Relaxed crystal structures

Zr5CuGe3 (P63/mcm), relaxed in r2SCAN:
{"group": "P6_3/mcm", "cell": {"a": 8.258, "c": 5.688}, "sites": [["Zr", "4d", "1/3", "2/3", 0], ["Zr", "6g", 0.2736, 0, 0.25], ["Cu", "2b", 0, 0, 0], ["Ge", "6g", 0.6192, 0, 0.25]]}

Zr5BeGe3 (P63/mcm), relaxed in r2SCAN:
{"group": "P6_3/mcm", "cell": {"a": 8.207, "c": 5.652}, "sites": [["Zr", "4d", "1/3", "2/3", 0], ["Zr", "6g", 0.2598, 0, 0.25], ["Be", "2b", 0, 0, 0], ["Ge", "6g", 0.6149, 0, 0.25]]}

Zr5Ga3Si (P63/mcm), relaxed in r2SCAN:
{"group": "P6_3/mcm", "cell": {"a": 8.373, "c": 5.726}, "sites": [["Zr", "4d", "1/3", "2/3", 0], ["Zr", "6g", 0.2637, 0, 0.25], ["Si", "2b", 0, 0, 0], ["Ga", "6g", 0.6137, 0, 0.25]]}

Zr5NiSn3 (P63/mcm), relaxed in r2SCAN:
{"group": "P6_3/mcm", "cell": {"a": 8.644, "c": 5.85}, "sites": [["Zr", "4d", "1/3", "2/3", 0], ["Zr", "6g", 0.252, 0, 0.25], ["Ni", "2b", 0, 0, 0], ["Sn", "6g", 0.608, 0, 0.25]]}

Zr5Pb3B (P63/mcm), relaxed in PBEsol:
{"group": "P6_3/mcm", "cell": {"a": 8.586, "c": 5.82}, "sites": [["Zr", "4d", "1/3", "2/3", 0], ["Zr", "6g", 0.2255, 0, 0.25], ["B", "2b", 0, 0, 0], ["Pb", "6g", 0.6019, 0, 0.25]]}

Zr5CuSn3 (P63/mcm), relaxed in PBEsol:
{"group": "P6_3/mcm", "cell": {"a": 8.573, "c": 5.804}, "sites": [["Zr", "4d", "1/3", "2/3", 0], ["Zr", "6g", 0.263, 0, 0.25], ["Cu", "2b", 0, 0, 0], ["Sn", "6g", 0.6144, 0, 0.25]]}

Zr5BeSn3 (P63/mcm), relaxed in PBEsol:
{"group": "P6_3/mcm", "cell": {"a": 8.534, "c": 5.758}, "sites": [["Zr", "4d", "1/3", "2/3", 0], ["Zr", "6g", 0.2525, 0, 0.25], ["Be", "2b", 0, 0, 0], ["Sn", "6g", 0.6112, 0, 0.25]]}
